Relaxed point defects in Sr2TmBiO6 (P21/c)

Each is one defect in a periodic cell, named by the atoms that it adds and removes. Nearby atoms may have rearranged, and its site needn't be the most stable one. Unless it was free, the lattice is the bulk crystal's, which may come from another functional.

O in place of one Tm atom (Bi8O49Sr16Tm7, charge -4, atomic moments summing to 1 μB), loosely relaxed in r2SCAN:
80
Lattice="-11.7245 0 0.0106 -5.8413 5.955 8.3407 5.8413 5.955 -8.3407" pbc="T T T"
Tm -0.008 5.912 -8.262
Sr -3.277 5.613 -6.379
Sr 3.15 5.782 -6.448
O -0.652 6.094 -6.191
O -6.199 6.002 -6.12
O 1.172 4.264 -4.606
O 1.702 7.098 -4.581
O -4.723 4.166 -4.461
O -4.121 7.131 -4.515
Tm 2.891 2.998 -4.2
Bi -0.031 5.926 -4.163
Tm 2.881 8.924 -4.153
Tm -2.911 2.988 -4.123
Bi -5.843 5.944 -4.116
Tm -2.9 8.919 -4.119
O -1.783 4.808 -3.86
O -7.526 4.716 -3.723
O -7.067 7.642 -3.737
O -1.113 7.698 -3.717
Sr -5.937 3.228 -2.115
O 0.46 5.627 -2.131
O -5.294 5.767 -2.102
Sr -8.818 6.18 -2.13
Sr -2.829 6.196 -2.102
Sr -5.936 9.204 -2.103
O -9.179 2.827 -2.038
O -3.48 2.871 -1.991
O -3.535 8.624 -2.028
O -9.384 8.734 -2.047
Sr 0.091 2.73 -1.825
Sr -0.127 9.619 -1.705
O -7.614 4.705 -0.468
O -7.123 7.708 -0.517
O -7.011 1.791 -0.35
O -7.612 10.612 -0.369
O -1.873 4.801 -0.26
O -1.249 7.726 -0.344
O -2.011 10.6 -0.314
O -1.408 1.815 -0.134
Bi -8.714 3.011 0.046
Tm -0.017 5.929 -0.036
Tm -5.892 5.97 -0.005
Bi -8.804 8.868 -0.017
Bi -3.017 8.878 0.026
Bi -3.002 3.035 0.075
O -9.918 7.089 0.312
O -9.853 1.368 0.373
O -10.481 4.171 0.406
O -4.719 4.172 0.433
O -4.117 7.152 0.449
O -10.451 10.001 0.403
O -4.779 10.014 0.365
O -4.176 1.274 0.478
Sr -11.653 2.485 1.933
O -6.606 6.254 1.98
O -2.397 9.127 2.049
Sr -5.777 2.622 2.135
O -2.378 3.155 2.103
O -8.179 3.27 2.095
Sr -8.971 5.698 2.105
Sr -2.909 5.707 2.134
O -12.153 6.162 2.147
Sr -11.689 8.756 2.102
O -8.315 9.013 2.054
Sr -5.852 8.709 2.164
O -4.572 4.222 3.544
O -4.161 7.279 3.583
O -10.571 4.178 3.776
O -10.005 7.15 3.85
Bi -5.884 5.934 4.002
Bi -11.681 5.93 4.193
O -13.395 4.748 4.604
O -12.887 7.641 4.561
O -7.016 7.77 4.622
O -7.615 4.712 4.742
O -4.902 5.809 6.002
O -11.196 5.796 6.251
Sr -14.359 6.292 6.367
Sr -8.551 6.293 6.387
O -5.987 6.193 6.882

O in place of one Bi atom (Bi7O49Sr16Tm8, charge +1, atomic moments summing to 1.8 μB), loosely relaxed in r2SCAN:
80
Lattice="-11.7245 0 0.0106 -5.8413 5.955 8.3407 5.8413 5.955 -8.3407" pbc="T T T"
Sr 2.8 5.706 -6.296
Sr -2.986 5.739 -6.223
O -0.492 6.087 -6.204
O -6.323 5.689 -6.021
O -5.059 4.26 -4.605
O 1.245 4.281 -4.58
O -6.063 5.318 -4.627
O 1.701 7.175 -4.566
O -4.076 7.212 -4.503
Bi 0.02 5.964 -4.155
O -7.348 4.76 -4.064
O -1.712 4.758 -3.829
O -1.157 7.686 -3.807
O -7.039 7.797 -3.822
Sr -2.995 6.198 -2.175
Sr -8.539 6.279 -2.223
O -3.47 2.848 -2.058
O -9.251 2.854 -2.055
Sr -5.948 3.266 -2.071
O 0.596 5.77 -2.148
Sr -0.034 9.15 -2.084
Sr -5.916 9.155 -2.111
Sr -0.022 3.221 -2.016
O -5.436 5.802 -2.024
O -9.288 8.776 -2.048
O -3.433 8.779 -2.037
O -1.759 4.69 -0.466
O -7.657 4.714 -0.384
O -7.113 7.747 -0.363
O -1.235 7.722 -0.359
O -7.619 10.644 -0.358
O -1.271 1.705 -0.309
O -7.136 1.777 -0.349
O -1.733 10.644 -0.338
Bi -8.817 2.996 0.026
Bi -2.927 3.001 -0.006
Tm 0.007 5.925 -0.047
Bi -8.805 8.938 -0.002
Bi -2.934 8.922 -0.004
Tm -5.913 5.983 0.103
O -10.493 10.139 0.336
O -10.001 1.264 0.45
O -4.13 1.298 0.359
O -10.532 4.135 0.425
O -4.624 4.23 0.351
O -10 7.244 0.393
O -4.156 7.259 0.418
O -4.578 10.193 0.38
Sr -11.701 8.613 1.941
O -2.41 3.158 2.019
O -2.437 9.055 2.033
Sr -5.79 2.706 2.07
O -8.273 3.146 2.066
Sr -8.933 5.709 2.064
Sr -2.949 5.725 2.05
O -12.198 6.125 2.113
Sr -5.82 8.767 2.061
O -8.357 9.144 2.069
O -6.468 6.198 2.189
Sr -11.653 2.581 2.31
O -10.511 4.276 3.802
O -4.699 4.262 3.756
O -10.05 7.229 3.791
O -4.184 7.175 3.754
Tm -2.945 8.851 4.117
Tm -2.922 3.024 4.15
Tm -8.721 3.062 4.204
Bi -11.718 5.978 4.163
Bi -5.856 5.972 4.177
Tm -8.697 8.87 4.194
O -13.431 4.809 4.502
O -12.902 7.678 4.576
O -7.005 7.705 4.626
O -7.508 4.79 4.657
O -11.24 5.793 6.208
O -5.277 5.828 6.213
Sr -14.514 6.215 6.273
Sr -8.775 6.187 6.337
Tm -5.799 5.935 8.253
Tm -11.721 5.96 8.333

O in place of one Bi atom (Bi7O49Sr16Tm8, charge -1, atomic moments summing to 1.9 μB), loosely relaxed in r2SCAN:
80
Lattice="-11.7245 0 0.0106 -5.8413 5.955 8.3407 5.8413 5.955 -8.3407" pbc="T T T"
O -6.273 6.006 -6.312
O -0.615 6.142 -6.203
Sr -3.24 5.622 -6.068
Sr 3.022 5.685 -6.101
O 1.066 4.191 -4.567
O -4.631 4.105 -4.48
O 1.703 7.145 -4.536
O -4.045 7.279 -4.541
Bi -0.032 5.95 -4.188
O -7.789 4.682 -3.804
O -1.717 4.751 -3.772
O -1.129 7.699 -3.773
O -6.1 6.432 -3.565
O -6.969 7.566 -3.587
Sr -5.969 3.467 -2.381
O -5.616 6.208 -2.248
Sr -2.997 6.229 -2.228
Sr -0.101 3.267 -2.07
O 0.496 5.788 -2.142
Sr -8.758 6.176 -2.129
O -9.262 8.763 -2.061
O -3.412 8.808 -2.054
O -9.386 2.731 -2.03
O -3.476 2.781 -2.011
Sr -0.047 9.128 -2.046
Sr -5.868 9.214 -1.986
O -7.617 4.7 -0.469
O -1.244 1.714 -0.4
O -7.06 1.82 -0.442
O -1.783 4.687 -0.409
O -1.285 7.678 -0.398
O -7.585 10.616 -0.395
O -1.707 10.616 -0.413
O -7.088 7.745 -0.317
Tm -5.87 0.03 0.039
Bi -8.777 2.968 -0.016
Bi -2.926 2.951 0.007
Tm -0.008 5.951 -0.005
Bi -8.789 8.925 0.007
Bi -2.931 8.934 -0.016
Tm -5.927 5.958 0.077
O -4.599 4.238 0.337
O -9.957 7.193 0.319
O -4.145 7.209 0.305
O -4.64 10.131 0.326
O -9.916 1.237 0.42
O -10.488 4.155 0.395
O -10.488 10.095 0.362
O -4.088 1.251 0.485
Sr -5.803 2.715 2.035
O -8.224 3.248 2.008
Sr -2.934 5.721 1.989
O -8.287 9.028 2.049
O -2.477 9.073 2.025
O -2.335 3.089 2.05
Sr -8.906 5.724 2.064
O -6.421 6.106 2.124
O -12.194 6.181 2.136
Sr -5.822 8.692 2.051
Sr -11.533 2.534 2.218
Sr -11.71 8.837 2.19
O -4.649 4.221 3.684
O -4.171 7.113 3.668
O -10.523 4.245 3.78
O -9.963 7.076 3.872
Tm -2.975 3.016 4.149
Tm -8.731 3.011 4.151
Bi -11.702 5.945 4.176
Bi -5.82 5.942 4.164
Tm -8.78 8.892 4.188
Tm -2.998 8.905 4.179
O -13.368 4.685 4.545
O -7.467 4.749 4.606
O -12.911 7.646 4.55
O -6.975 7.642 4.603
O -5.191 5.706 6.167
O -11.236 5.764 6.231
Sr -14.472 6.203 6.278
Sr -8.756 6.176 6.266
Tm -5.78 5.943 8.241

O in place of one Bi atom (Bi7O49Sr16Tm8, charge -3), loosely relaxed in r2SCAN:
80
Lattice="-11.7245 0 0.0106 -5.8413 5.955 8.3407 5.8413 5.955 -8.3407" pbc="T T T"
Sr 2.65 5.645 -6.342
O -6.677 6.035 -6.234
O -0.461 6.068 -6.203
Sr -3.067 5.641 -6.144
O -6.446 5.128 -5.091
O -3.963 7.235 -4.655
O 1.195 4.245 -4.592
O 1.721 7.183 -4.597
O -4.442 4.125 -4.356
O -7.698 4.895 -4.312
Tm -2.873 8.913 -4.188
Bi 0.052 5.976 -4.117
O -1.02 7.765 -3.866
O -1.588 4.721 -3.769
O -7.068 7.997 -3.746
Sr -3.517 5.966 -2.641
Sr -8.206 6.324 -2.328
Sr -5.819 3.375 -2.239
O -9.279 2.841 -2.059
O 0.675 5.805 -2.119
O -3.411 8.604 -2.057
Sr -5.855 9.104 -2.069
Sr -0.08 9.17 -2.072
O -3.395 2.844 -1.999
Sr -0.047 3.291 -1.982
O -5.74 5.761 -1.958
O -9.362 8.808 -1.993
O -1.752 10.607 -0.461
O -7.123 1.806 -0.403
O -1.753 4.729 -0.409
O -7.641 10.655 -0.38
O -1.265 1.712 -0.348
O -7.748 4.757 -0.31
O -7.11 7.767 -0.337
O -1.132 7.79 -0.283
Tm -5.917 0.022 -0.007
Bi -8.824 3.005 0.037
Bi -2.899 3.017 0.03
Tm 0.02 5.974 -0.032
Bi -8.81 8.93 0.034
Bi -2.907 8.856 -0.043
Tm -5.897 5.922 0.082
O -4.146 1.305 0.347
O -4.592 10.16 0.288
O -9.959 1.229 0.397
O -10.559 4.125 0.447
O -4.598 4.211 0.468
O -10.015 7.29 0.535
O -4.18 7.254 0.469
O -10.465 10.19 0.511
O -8.183 3.232 2.041
Sr -5.757 8.706 2.035
O -2.466 9.032 2.002
Sr -5.763 2.682 2.1
O -2.399 3.172 2.052
Sr -8.908 5.681 2.075
Sr -2.931 5.727 2.065
O -12.17 6.175 2.138
O -8.198 9.071 2.054
O -6.482 6.223 2.222
Sr -11.617 8.745 2.22
Sr -11.663 2.423 2.506
O -4.711 4.283 3.728
O -4.156 7.165 3.765
O -10.531 4.237 3.864
O -9.936 7.078 3.9
Tm -2.955 8.887 4.122
Tm -14.645 3.045 4.203
Bi -11.716 5.963 4.17
Bi -5.849 5.959 4.21
Tm -8.672 8.862 4.173
O -13.535 4.959 4.462
O -12.814 7.783 4.499
O -7.513 4.763 4.667
O -6.924 7.655 4.754
O -5.236 5.734 6.248
O -11.27 5.786 6.217
Sr -8.772 6.22 6.292
Sr -14.549 6.261 6.312
Tm -5.843 5.937 8.299

O in place of one Bi atom (Bi7O49Sr16Tm8, charge -5), loosely relaxed in r2SCAN:
80
Lattice="-11.7245 0 0.0106 -5.8413 5.955 8.3407 5.8413 5.955 -8.3407" pbc="T T T"
Tm -0.024 5.94 -8.287
O 4.697 6.718 -6.749
O -6.128 5.656 -6.201
O -0.554 6.094 -6.163
Sr 2.877 5.508 -6.043
Sr -3.253 5.608 -6.043
O 1.719 7.142 -4.58
O -4.576 4.06 -4.538
O 1.043 4.139 -4.512
O -3.866 7.22 -4.448
Bi 0.015 5.964 -4.125
Tm -2.811 8.941 -4.145
O -7.827 4.634 -3.858
O -0.987 7.777 -3.78
O -1.68 4.764 -3.735
O -7.083 7.949 -3.746
Sr -5.939 3.697 -2.538
Sr -3.256 6.114 -2.317
Sr -8.306 6.306 -2.311
Sr -0.067 3.31 -2.112
O 0.649 5.813 -2.115
O -9.406 2.635 -1.969
O -3.548 2.928 -2.014
O -3.37 8.704 -2.003
O -9.302 8.818 -2.023
Sr -5.831 8.926 -2.033
Sr -0.022 9.198 -2.002
O -5.561 5.99 -1.926
O -1.336 1.746 -0.77
O -7.677 4.673 -0.411
O -1.75 4.729 -0.444
O -7.561 10.588 -0.372
O -1.713 10.574 -0.42
O -7.131 1.732 -0.327
O -7.118 7.714 -0.267
O -1.187 7.728 -0.289
Tm -0.024 0.07 -0.052
Bi -2.891 2.976 -0.005
Tm -11.693 5.942 -0.001
Bi -8.791 8.922 0.033
Bi -2.91 8.885 0.023
Bi -8.806 2.959 0.05
Tm -5.885 5.877 0.089
O -10.455 10.147 0.344
O -4.087 1.247 0.419
O -4.581 10.137 0.423
O -9.974 1.256 0.527
O -10.482 4.169 0.474
O -4.552 4.216 0.507
O -4.159 7.234 0.453
O -10.008 7.269 0.484
O -2.347 3.236 2.01
Sr -5.748 2.667 2.074
O -8.172 3.258 2.068
Sr -8.939 5.697 2.087
Sr -2.885 5.732 2.057
Sr -5.805 8.627 2.091
Sr -11.711 8.871 2.14
O -2.477 8.964 2.073
O -8.24 9.059 2.071
O -6.505 6.118 2.205
O -12.115 6.2 2.161
Sr -11.534 2.345 2.65
O -4.737 4.219 3.745
O -4.191 7.105 3.693
O -10.488 4.243 3.891
O -9.9 7.026 3.975
Tm -2.905 3.024 4.142
Bi -11.704 5.948 4.214
Bi -5.846 5.94 4.201
Tm -8.757 8.887 4.205
Tm -2.979 8.856 4.251
O -13.532 4.922 4.424
O -12.851 7.684 4.586
O -6.937 7.693 4.581
O -7.496 4.778 4.74
O -5.201 5.749 6.206
O -11.279 5.669 6.263
Sr -14.496 6.159 6.347
Sr -8.808 6.205 6.304

O in place of one Bi atom (Bi7O49Sr16Tm8, charge -2, atomic moments summing to 1 μB), loosely relaxed in r2SCAN:
80
Lattice="-11.7245 0 0.0106 -5.8413 5.955 8.3407 5.8413 5.955 -8.3407" pbc="T T T"
Tm -0.03 5.983 -8.291
O -6.257 6.025 -6.38
O -0.632 6.143 -6.199
Sr 3.15 5.734 -6.078
Sr -3.389 5.601 -6.014
O 1.038 4.173 -4.536
O 1.71 7.141 -4.534
O -4.015 7.267 -4.462
O -4.632 4.053 -4.407
Bi -0.035 5.953 -4.194
O -7.798 4.669 -3.776
O -1.724 4.76 -3.761
O -1.111 7.717 -3.769
O -6.091 6.43 -3.568
O -6.975 7.573 -3.596
Sr -5.953 3.477 -2.4
O -5.62 6.203 -2.23
Sr -2.996 6.242 -2.226
Sr -0.105 3.284 -2.083
O 0.492 5.805 -2.14
Sr -8.759 6.178 -2.125
O -9.255 8.768 -2.069
O -3.422 8.813 -2.054
O -9.401 2.711 -2.028
O -3.483 2.779 -2.009
Sr -0.044 9.144 -2.03
Sr -5.873 9.221 -1.99
O -1.269 1.72 -0.511
O -7.624 4.7 -0.456
O -1.713 10.596 -0.459
O -7.064 1.816 -0.434
O -1.78 4.691 -0.394
O -1.301 7.674 -0.405
O -7.57 10.603 -0.419
O -7.081 7.747 -0.312
Bi -2.919 2.942 -0.004
Bi -8.784 2.963 -0.013
Tm -0.005 5.96 0.002
Bi -8.787 8.926 0.007
Bi -2.943 8.94 -0.019
Tm -5.923 5.952 0.07
O -4.59 4.238 0.339
O -9.929 7.17 0.289
O -4.143 7.205 0.309
O -10.492 10.08 0.344
O -4.672 10.11 0.299
O -9.915 1.245 0.431
O -10.491 4.157 0.397
O -4.089 1.249 0.491
Sr -5.802 2.71 2.029
O -2.323 3.067 2.043
O -8.224 3.247 2.014
Sr -2.926 5.706 1.977
O -8.292 9.031 2.049
O -2.506 9.108 2.024
Sr -8.902 5.717 2.056
O -6.418 6.098 2.118
O -12.19 6.223 2.137
Sr -5.824 8.686 2.055
Sr -11.752 8.978 2.231
Sr -11.535 2.438 2.25
O -4.628 4.219 3.646
O -4.157 7.112 3.64
O -10.532 4.237 3.784
O -9.918 7.033 3.898
Tm -2.968 3.012 4.143
Tm -8.725 3.019 4.153
Bi -5.802 5.938 4.16
Bi -11.695 5.955 4.169
Tm -8.775 8.884 4.197
Tm -3.01 8.911 4.184
O -13.367 4.693 4.535
O -12.909 7.656 4.546
O -7.454 4.748 4.6
O -6.947 7.644 4.582
O -5.173 5.689 6.144
O -11.245 5.776 6.232
Sr -8.754 6.176 6.247
Sr -14.47 6.196 6.285
Tm -5.821 5.961 8.279

O in place of one Bi atom (Bi7O49Sr16Tm8, charge -4, atomic moments summing to 0.9 μB), loosely relaxed in r2SCAN:
80
Lattice="-11.7245 0 0.0106 -5.8413 5.955 8.3407 5.8413 5.955 -8.3407" pbc="T T T"
Tm -0.041 5.951 -8.308
O -6.723 6.397 -6.296
O -5.842 5.32 -6.166
O -0.529 6.091 -6.174
Sr 2.783 5.546 -6.113
Sr -3.176 5.655 -6.074
O 1.71 7.15 -4.581
O -4.565 4.133 -4.485
O 1.049 4.156 -4.548
O -3.944 7.268 -4.535
Tm -2.829 8.935 -4.158
Bi 0.014 5.96 -4.121
O -7.791 4.639 -3.903
O -1.682 4.756 -3.756
O -1.012 7.762 -3.797
O -7.051 7.986 -3.818
Sr -5.978 3.64 -2.482
Sr -3.327 6.103 -2.413
Sr -8.239 6.311 -2.361
Sr -0.086 3.284 -2.057
O 0.635 5.787 -2.12
Sr -5.827 8.962 -2.089
O -9.402 2.664 -1.98
O -3.522 2.893 -2.012
O -3.361 8.686 -2.01
O -9.298 8.794 -2.036
Sr -0.024 9.19 -2.014
O -5.602 5.952 -1.929
O -1.303 1.728 -0.524
O -1.771 4.725 -0.45
O -7.128 1.759 -0.362
O -7.693 4.699 -0.404
O -7.594 10.616 -0.364
O -1.734 10.629 -0.36
O -7.097 7.748 -0.287
O -1.159 7.763 -0.264
Tm 0.016 0.045 -0.054
Bi -8.806 2.978 0.036
Bi -2.927 3.002 0.008
Tm 0.02 5.948 -0.032
Bi -8.792 8.913 0.012
Bi -2.907 8.885 0.018
Tm -5.893 5.902 0.095
O -10.479 10.113 0.285
O -4.095 1.259 0.422
O -4.582 10.15 0.394
O -9.979 1.257 0.505
O -10.516 4.146 0.471
O -4.574 4.228 0.535
O -4.162 7.242 0.463
O -10.012 7.262 0.486
O -2.343 3.181 2.011
Sr -5.765 2.665 2.096
O -8.184 3.261 2.054
Sr -8.946 5.703 2.084
Sr -2.914 5.736 2.078
Sr -5.808 8.66 2.052
O -2.47 8.986 2.06
O -8.267 9.063 2.064
O -12.135 6.123 2.151
O -6.528 6.17 2.215
Sr -11.679 8.735 2.158
Sr -11.569 2.596 2.487
O -4.735 4.243 3.749
O -4.223 7.129 3.72
O -10.466 4.282 3.895
O -9.967 7.099 3.911
Tm -2.912 3.022 4.15
Bi -11.717 5.956 4.216
Bi -5.869 5.951 4.204
Tm -8.744 8.891 4.191
Tm -2.986 8.889 4.227
O -13.53 4.917 4.442
O -12.867 7.69 4.548
O -7.501 4.773 4.739
O -7.003 7.666 4.683
O -5.237 5.772 6.229
O -11.259 5.699 6.253
Sr -14.522 6.177 6.33
Sr -8.784 6.221 6.321

Sr in place of one O atom (Bi8O47Sr17Tm8, charge +2), loosely relaxed in r2SCAN:
80
Lattice="-11.7245 0 0.0106 -5.8413 5.955 8.3407 5.8413 5.955 -8.3407" pbc="T T T"
Sr -2.952 5.674 -6.233
Sr 2.79 5.702 -6.18
O -6.461 6.038 -6.186
O -0.449 6.193 -6.178
O -4.152 7.123 -4.584
O -4.748 4.194 -4.5
O 1.144 4.209 -4.443
Bi -5.835 5.934 -4.207
Bi -0.093 5.95 -4.153
Tm -2.947 8.921 -4.159
O 1.768 7.002 -4.145
O -1.781 4.721 -3.952
O -6.889 7.818 -3.917
O -7.593 4.772 -3.748
O -1.192 7.665 -3.73
O -9.48 2.582 -2.183
Sr -0.32 2.965 -2.182
Sr -9.507 4.865 -2.234
O 0.035 5.573 -2.064
O -5.409 5.954 -2.133
Sr -2.858 6.167 -2.066
Sr -0.037 9.208 -2.085
O -3.37 2.833 -2.007
Sr -5.979 3.239 -2.029
Sr -7.835 6.854 -1.994
O -3.443 8.769 -2.032
O -9.128 8.962 -1.998
Sr -5.811 9.344 -2.05
O -7.554 4.812 -0.583
O -1.227 7.781 -0.374
O -1.786 10.632 -0.398
O -1.256 1.721 -0.312
O -7.207 1.82 -0.301
O -1.71 4.626 -0.195
O -6.909 7.927 -0.172
O -7.682 10.718 -0.178
Tm -5.902 0.052 0.033
Bi -2.937 2.928 0.046
Tm -0.118 6.117 -0.003
Bi -2.967 8.957 -0.004
Tm -11.737 11.864 0.043
Bi -8.913 2.961 0.134
Tm -5.779 5.921 0.08
O -9.828 7.025 0.121
Bi -8.808 8.954 0.071
O -4.142 1.266 0.414
O -4.6 4.169 0.37
O -4.006 7.17 0.37
O -10.575 10.016 0.375
O -4.661 10.164 0.368
O -10.028 1.153 0.538
O -2.45 9.115 2.018
Sr -5.866 2.792 2.062
O -2.491 3.026 2.092
O -8.233 3.263 2.142
Sr -2.944 5.619 2.067
O -6.345 6.021 2.133
O -12.157 6.099 2.109
Sr -5.859 8.683 2.088
O -8.396 8.953 2.087
Sr -11.747 2.635 2.198
Sr -8.764 5.821 2.185
Sr -11.73 8.732 2.164
O -4.216 7.08 3.646
O -10.559 4.24 3.805
O -4.719 4.161 3.826
O -10.073 7.151 3.822
Tm -2.951 8.713 4.055
Tm -2.953 2.996 4.173
Bi -5.865 5.894 4.173
Bi -11.736 5.951 4.173
Tm -8.864 8.902 4.195
O -7.125 7.571 4.447
O -13.45 4.791 4.501
O -12.87 7.685 4.522
O -7.542 4.72 4.614
O -11.274 5.843 6.239
O -5.372 5.836 6.216
Sr -8.766 6.148 6.282
Sr -14.608 6.152 6.354

Sr in place of one O atom (Bi8O47Sr17Tm8, charge +4), loosely relaxed in r2SCAN:
80
Lattice="-11.7245 0 0.0106 -5.8413 5.955 8.3407 5.8413 5.955 -8.3407" pbc="T T T"
Sr -6.637 5.071 -6.429
Sr -2.947 5.778 -6.291
Sr 2.258 5.833 -6.18
O -0.398 6.097 -6.187
O -4.45 7.259 -4.819
O -4.835 4.401 -4.747
O 1.131 4.274 -4.51
O 1.515 7.258 -4.368
Tm -2.929 2.972 -4.144
O -7.57 4.991 -4.139
Bi -0.114 5.952 -4.103
Tm -8.829 8.936 -4.117
Bi -5.773 6.064 -3.772
O -1.761 4.73 -3.746
O -1.364 7.568 -3.737
O -7.056 7.658 -3.514
Sr -0.096 9.06 -2.154
O -9.293 2.841 -2.075
Sr -0.081 3.253 -2.122
O 0.39 5.803 -2.09
O -3.333 2.78 -2.014
O -5.09 5.578 -1.969
Sr -8.846 6.19 -2.034
O -9.361 8.762 -1.978
O -3.45 8.77 -2.031
Sr -5.937 9.257 -1.958
Sr -5.804 3.027 -1.933
Sr -2.708 6.174 -1.87
O -7.511 4.632 -0.489
O -1.644 10.683 -0.396
O -7.166 1.718 -0.349
O -1.207 1.657 -0.306
O -7.122 7.732 -0.323
O -1.239 7.713 -0.291
O -7.684 10.668 -0.348
O -1.66 4.575 -0.235
Bi -2.903 2.906 0.05
Bi -8.777 3 -0.031
Tm -11.703 5.931 0.018
Bi -8.833 8.954 0.029
Bi -2.915 8.964 0.002
Tm -5.936 11.903 0.001
Tm -5.854 5.961 0.056
O -4.238 1.315 0.303
O -10.379 4.272 0.334
O -10.027 1.308 0.38
O -4.524 4.209 0.433
O -9.981 7.228 0.432
O -4.09 7.268 0.426
O -4.604 10.177 0.382
O -10.593 10.245 0.515
Sr -11.638 3.004 2.03
O -8.329 3.12 2.032
O -2.291 9.283 2.02
Sr -5.842 2.798 2.069
O -2.396 2.788 2.099
Sr -8.84 5.696 2.115
Sr -2.973 5.668 2.068
O -6.425 6.115 2.096
Sr -11.472 8.284 2.135
Sr -5.851 8.689 2.073
O -8.371 9.123 2.07
O -12.17 5.922 2.155
O -4.591 4.283 3.612
O -4.177 7.251 3.659
O -10.04 7.171 3.842
O -10.479 4.29 3.854
Bi -5.811 5.944 4.059
Tm -2.929 8.955 4.131
Tm -8.804 2.984 4.173
Bi -11.713 5.921 4.207
O -13.37 4.693 4.543
O -12.87 7.692 4.492
O -7.441 4.675 4.557
O -7.032 7.61 4.578
O -5.035 5.675 5.969
O -11.289 5.872 6.244
Sr -8.775 6.144 6.22
Sr -14.391 6.266 6.165
Tm -5.631 6.053 7.819

Sr in place of one O atom (Bi8O47Sr17Tm8, charge +3, atomic moments summing to 0.9 μB), loosely relaxed in r2SCAN:
80
Lattice="-11.7245 0 0.0106 -5.8413 5.955 8.3407 5.8413 5.955 -8.3407" pbc="T T T"
Sr -6.623 4.951 -6.339
Sr -2.947 5.739 -6.268
Sr 2.279 5.796 -6.171
O -0.407 6.108 -6.195
O -4.29 7.305 -4.824
O -4.811 4.229 -4.737
O 1.086 4.244 -4.53
O 1.525 7.253 -4.394
Tm -2.974 2.989 -4.157
Tm 2.902 3.005 -4.193
O -7.706 4.945 -4.125
Bi -0.11 5.952 -4.111
Tm -8.825 8.946 -4.107
O -1.782 4.75 -3.772
Bi -5.782 6.123 -3.834
O -1.318 7.595 -3.728
O -7.114 7.742 -3.473
O -9.309 2.826 -2.064
Sr -0.092 3.238 -2.14
O 0.414 5.772 -2.105
Sr -8.818 6.206 -2.079
Sr -0.108 9.103 -2.145
O -3.358 2.781 -2.014
Sr -5.83 3.11 -2.016
O -5.109 5.648 -1.983
O -9.401 8.789 -1.971
O -3.417 8.797 -2.029
Sr -5.917 9.251 -1.954
Sr -2.734 6.193 -1.905
O -7.524 4.647 -0.516
O -7.136 1.744 -0.39
O -1.195 1.693 -0.293
O -1.677 4.593 -0.284
O -7.121 7.737 -0.33
O -1.228 7.709 -0.307
O -7.674 10.668 -0.348
O -1.655 10.701 -0.339
Tm -5.927 0.011 -0.006
Bi -2.91 2.923 0.045
Bi -8.762 3.003 -0.03
Tm -11.701 5.911 -0.003
Tm -5.853 5.96 0.035
Bi -8.83 8.949 0.021
Bi -2.911 8.958 0.006
O -4.203 1.301 0.325
O -9.987 1.293 0.39
O -10.388 4.246 0.351
O -4.531 4.214 0.446
O -9.972 7.207 0.416
O -4.092 7.268 0.417
O -4.601 10.175 0.389
O -10.582 10.227 0.523
O -8.267 3.177 2.017
O -2.301 9.19 2.025
Sr -5.808 2.794 2.081
O -2.402 2.874 2.095
Sr -11.628 2.976 2.054
Sr -8.827 5.699 2.106
Sr -2.979 5.674 2.081
O -12.164 5.885 2.147
O -6.416 6.116 2.091
Sr -11.447 8.225 2.121
Sr -5.85 8.674 2.064
O -8.344 9.083 2.057
O -4.617 4.292 3.654
O -4.192 7.24 3.671
O -10.025 7.128 3.842
O -10.494 4.267 3.867
Bi -5.826 5.96 4.073
Tm -8.785 2.987 4.159
Bi -11.716 5.908 4.211
O -13.402 4.732 4.547
O -12.874 7.677 4.489
O -7.448 4.7 4.574
O -7.05 7.615 4.579
O -5.086 5.722 6.014
O -11.271 5.847 6.244
Sr -8.77 6.158 6.225
Sr -14.42 6.27 6.183
Tm -5.644 6.059 7.885

Sr in place of one Bi atom (Bi7O48Sr17Tm8, charge -3), loosely relaxed in r2SCAN:
80
Lattice="-11.7245 0 0.0106 -5.8413 5.955 8.3407 5.8413 5.955 -8.3407" pbc="T T T"
O -6.563 6.249 -6.418
Sr -3.074 5.637 -6.2
Sr 2.89 5.703 -6.198
O -0.558 6.125 -6.206
O -4.619 4.023 -4.691
O -3.96 7.244 -4.688
O 1.07 4.186 -4.555
O 1.674 7.163 -4.552
Sr -5.873 5.956 -4.162
Bi -0.014 5.954 -4.168
Tm 2.895 2.983 -4.149
O -1.702 4.748 -3.781
O -1.101 7.72 -3.78
O -7.798 4.677 -3.658
O -7.132 7.886 -3.63
Sr -5.959 3.329 -2.179
Sr -0.074 3.241 -2.12
O 0.532 5.785 -2.13
Sr -2.909 6.206 -2.129
Sr -8.676 6.272 -2.129
Sr -5.915 9.173 -2.072
Sr -0.09 9.22 -2.072
O -9.377 2.702 -2.009
O -3.501 2.807 -2.025
O -3.447 8.741 -2.034
O -9.381 8.843 -2.01
O -5.182 5.658 -1.908
O -1.288 1.768 -0.547
O -1.739 10.604 -0.479
O -7.089 1.788 -0.402
O -7.643 4.699 -0.409
O -1.762 4.696 -0.418
O -7.118 7.709 -0.385
O -1.252 7.704 -0.379
O -7.597 10.635 -0.393
Tm -5.864 0.016 0.016
Tm -0.027 0.029 -0.009
Bi -8.793 2.978 0.006
Bi -2.932 2.977 0.003
Tm -5.838 5.926 0.012
Tm 0.001 5.939 -0.01
Bi -8.795 8.932 0.009
Bi -2.934 8.933 0
O -9.943 1.255 0.414
O -4.102 1.257 0.426
O -10.498 4.168 0.417
O -9.992 7.231 0.408
O -10.47 10.157 0.401
O -4.615 10.159 0.381
O -4.124 7.259 0.48
O -4.576 4.186 0.552
O -2.364 3.145 2.032
O -8.209 3.257 2.021
O -8.209 9.022 2.027
O -2.42 9.122 2.034
Sr -5.79 2.714 2.126
Sr -8.836 5.72 2.066
Sr -2.972 5.688 2.109
O -12.206 6.128 2.129
O -6.4 6.128 2.149
Sr -5.777 8.643 2.073
Sr -11.674 8.695 2.088
Sr -11.628 2.624 2.189
O -10.562 4.227 3.826
O -4.7 4.244 3.77
O -4.178 7.15 3.76
O -9.95 7.053 3.854
Tm -14.636 3.001 4.187
Tm -8.762 2.973 4.152
Bi -11.715 5.956 4.179
Bi -5.854 5.955 4.171
Tm -8.795 8.91 4.169
O -13.48 4.857 4.502
O -12.87 7.685 4.527
O -7.53 4.759 4.583
O -7.007 7.665 4.576
O -11.226 5.784 6.228
O -5.306 5.782 6.193
Sr -8.736 6.219 6.235
Sr -14.593 6.193 6.291
